Relaxed crystal structures

Tb4AsTe3 (I4/mmm), relaxed in r2SCAN+rVV10:
{"group": "I4/mmm", "cell": {"a": 6.057, "c": 12.224}, "sites": [["Tb", "4c", 0, 0.5, 0], ["Tb", "4e", 0, 0, 0.2279], ["As", "2a", 0, 0, 0], ["Te", "2b", 0, 0, 0.5], ["Te", "4d", 0, 0.5, 0.25]]}

TbTe3 (Cmcm), relaxed in r2SCAN+rVV10:
{"group": "Cmcm", "cell": {"a": 4.311, "b": 25.953, "c": 4.312}, "sites": [["Tb", "4c", 0, 0.1706, 0.25], ["Te", "4c", 0, 0.2939, 0.25], ["Te", "4c", 0, 0.5731, 0.25], ["Te", "4c", 0, 0.9269, 0.25]]}

TbIn4Te5 (R-3m), relaxed in r2SCAN+rVV10:
{"group": "R-3m", "cell": {"a": 4.368, "c": 56.987}, "sites": [["Tb", "3a", 0, 0, 0], ["In", "6c", 0, 0, 0.4034], ["In", "6c", 0, 0, 0.1986], ["Te", "6c", 0, 0, 0.3019], ["Te", "6c", 0, 0, 0.1049], ["Te", "3b", 0, 0, 0.5]]}

KTbTe2 (R-3m), relaxed in r2SCAN+rVV10:
{"group": "R-3m", "cell": {"a": 4.475, "c": 24.321}, "sites": [["Tb", "3a", 0, 0, 0], ["K", "3b", 0, 0, 0.5], ["Te", "6c", 0, 0, 0.2625]]}

K7TbTe2 (R-3m), relaxed in r2SCAN+rVV10:
{"group": "R-3m", "cell": {"a": 4.54, "c": 95.335}, "sites": [["Tb", "3a", 0, 0, 0], ["Te", "6c", 0, 0, 0.3154], ["K", "6c", 0, 0, 0.375], ["K", "6c", 0, 0, 0.0842], ["K", "6c", 0, 0, 0.2078], ["K", "3b", 0, 0, 0.5]]}

K3TbAs2 (P-3m1), relaxed in r2SCAN+rVV10:
{"group": "P-3m1", "cell": {"a": 4.472, "c": 14.941}, "sites": [["Tb", "1a", 0, 0, 0], ["As", "2d", "1/3", "2/3", 0.0934], ["K", "2d", "2/3", "1/3", 0.2206], ["K", "1b", 0, 0, 0.5]]}

Tl4TbTe5 (R-3m), relaxed in r2SCAN+rVV10:
{"group": "R-3m", "cell": {"a": 4.432, "c": 58.75}, "sites": [["Tb", "3a", 0, 0, 0], ["Tl", "6c", 0, 0, 0.4022], ["Tl", "6c", 0, 0, 0.1984], ["Te", "6c", 0, 0, 0.3037], ["Te", "6c", 0, 0, 0.1057], ["Te", "3b", 0, 0, 0.5]]}

Tl4TbTe5 (P3m1), relaxed in r2SCAN+rVV10:
{"group": "P3m1", "cell": {"a": 4.491, "c": 20.136}, "sites": [["Tb", "1a", 0, 0, 0], ["Te", "1b", "1/3", "2/3", 0.0883], ["Tl", "1c", "2/3", "1/3", 0.1938], ["Te", "1a", 0, 0, 0.3076], ["Tl", "1b", "1/3", "2/3", 0.3819], ["Te", "1b", "1/3", "2/3", 0.5219], ["Tl", "1c", "2/3", "1/3", 0.6106], ["Te", "1a", 0, 0, 0.7011], ["Tl", "1b", "1/3", "2/3", 0.7964], ["Te", "1c", "2/3", "1/3", 0.9174]]}

TbIn4Te5 (P3m1), relaxed in r2SCAN+rVV10:
{"group": "P3m1", "cell": {"a": 4.435, "c": 19.623}, "sites": [["Tb", "1a", 0, 0, 0], ["Te", "1b", "1/3", "2/3", 0.0938], ["In", "1c", "2/3", "1/3", 0.1965], ["Te", "1a", 0, 0, 0.3083], ["In", "1b", "1/3", "2/3", 0.3809], ["Te", "1b", "1/3", "2/3", 0.5217], ["In", "1c", "2/3", "1/3", 0.6079], ["Te", "1a", 0, 0, 0.7028], ["In", "1b", "1/3", "2/3", 0.7908], ["Te", "1c", "2/3", "1/3", 0.914]]}

Tl4TbTe5 (R-3m), relaxed in r2SCAN:
{"group": "R-3m", "cell": {"a": 4.465, "c": 59.279}, "sites": [["Tb", "3a", 0, 0, 0], ["Tl", "6c", 0, 0, 0.402], ["Tl", "6c", 0, 0, 0.1983], ["Te", "6c", 0, 0, 0.304], ["Te", "6c", 0, 0, 0.1061], ["Te", "3b", 0, 0, 0.5]]}

Tl4TbTe5 (C2/m), relaxed in r2SCAN+rVV10:
{"group": "C2/m", "cell": {"a": 15.671, "b": 4.383, "c": 11.006, "beta": 117.07}, "sites": [["Tb", "2a", 0, 0, 0], ["Tl", "4i", 0.2035, 0, 0.7942], ["Tl", "4i", 0.4181, 0, 0.6178], ["Te", "4i", 0.1771, 0, 0.2961], ["Te", "4i", 0.5966, 0, 0.9093], ["Te", "2c", 0, 0, 0.5]]}

Tl4TbTe5 (R-3m), relaxed in r2SCAN+rVV10:
{"group": "R-3m", "cell": {"a": 4.405, "c": 59.8}, "sites": [["Tb", "3a", 0, 0, 0], ["Tl", "6c", 0, 0, 0.4019], ["Tl", "6c", 0, 0, 0.1351], ["Te", "6c", 0, 0, 0.3039], ["Te", "6c", 0, 0, 0.2268], ["Te", "3b", 0, 0, 0.5]]}
